Relaxed crystal structures

AgAs2 (P21/c), relaxed in HSE06:
{"group": "P2_1/c", "cell": {"a": 6.459, "b": 5.495, "c": 8.43, "beta": 112.61}, "sites": [["Ag", "4e", 0.1537, 0.4749, 0.4173], ["As", "4e", 0.2578, 0.77, 0.7004], ["As", "4e", 0.4032, 0.1045, 0.581]]}

AgAs2 (P21/c), relaxed in r2SCAN:
{"group": "P2_1/c", "cell": {"a": 6.414, "b": 5.491, "c": 8.443, "beta": 112.67}, "sites": [["Ag", "4e", 0.152, 0.4764, 0.4172], ["As", "4e", 0.2544, 0.7716, 0.7], ["As", "4e", 0.4022, 0.1072, 0.5803]]}

CuAs2 (P21/c), relaxed in HSE06:
{"group": "P2_1/c", "cell": {"a": 6.117, "b": 5.172, "c": 8.066, "beta": 112.37}, "sites": [["Cu", "4e", 0.1484, 0.4852, 0.4286], ["As", "4e", 0.2304, 0.7815, 0.6987], ["As", "4e", 0.401, 0.1274, 0.5772]]}

Ag3As11 (Cm), relaxed in r2SCAN:
{"group": "Cm", "cell": {"a": 13.436, "b": 7.817, "c": 8.175, "beta": 125.21}, "sites": [["Ag", "2a", 0.13, 0.5, 0.375], ["Ag", "4b", 0.2335, 0.1867, 0.9583], ["As", "2a", 1.013, 0.5, 1.0071], ["As", "2a", 0.0409, 0, 0.5923], ["As", "2a", 1.0167, 0.5, 0.5334], ["As", "2a", 0.1438, 0.5, 0.8955], ["As", "2a", 0.1308, 0, 0.3886], ["As", "4b", 0.2681, 0.2494, 0.5445], ["As", "4b", 0.4025, 0.2635, 0.9032], ["As", "4b", 0.3784, 0.2446, 0.3856]]}

AgAs2 (Pca21), relaxed in HSE06:
{"group": "Pca2_1", "cell": {"a": 8.455, "b": 5.502, "c": 12.085}, "sites": [["Ag", "4a", 0.3938, 0.2294, 0.0769], ["Ag", "4a", 0.337, 0.271, 0.4104], ["As", "4a", 0.6275, 0.5231, 0.1238], ["As", "4a", 0.0913, 0.9722, 0.3666], ["As", "4a", 0.4737, 0.8579, 0.1995], ["As", "4a", 0.2543, 0.6434, 0.2906]]}

AgAs2 (C2/m), relaxed in HSE06:
{"group": "C2/m", "cell": {"a": 13.68, "b": 3.572, "c": 5.79, "beta": 90.48}, "sites": [["Ag", "4i", 0.2104, 0, 0.6793], ["As", "4i", 0.5988, 0, 0.3124], ["As", "4i", 0.0902, 0, 0.0259]]}

CuAs2 (Pca21), relaxed in HSE06:
{"group": "Pca2_1", "cell": {"a": 8.098, "b": 5.167, "c": 11.431}, "sites": [["Cu", "4a", 0.3906, 0.2379, 0.074], ["Cu", "4a", 0.3185, 0.2548, 0.4162], ["As", "4a", 0.6175, 0.5331, 0.1105], ["As", "4a", 0.0785, 0.9613, 0.3801], ["As", "4a", 0.458, 0.8804, 0.199], ["As", "4a", 0.2482, 0.6159, 0.2929]]}
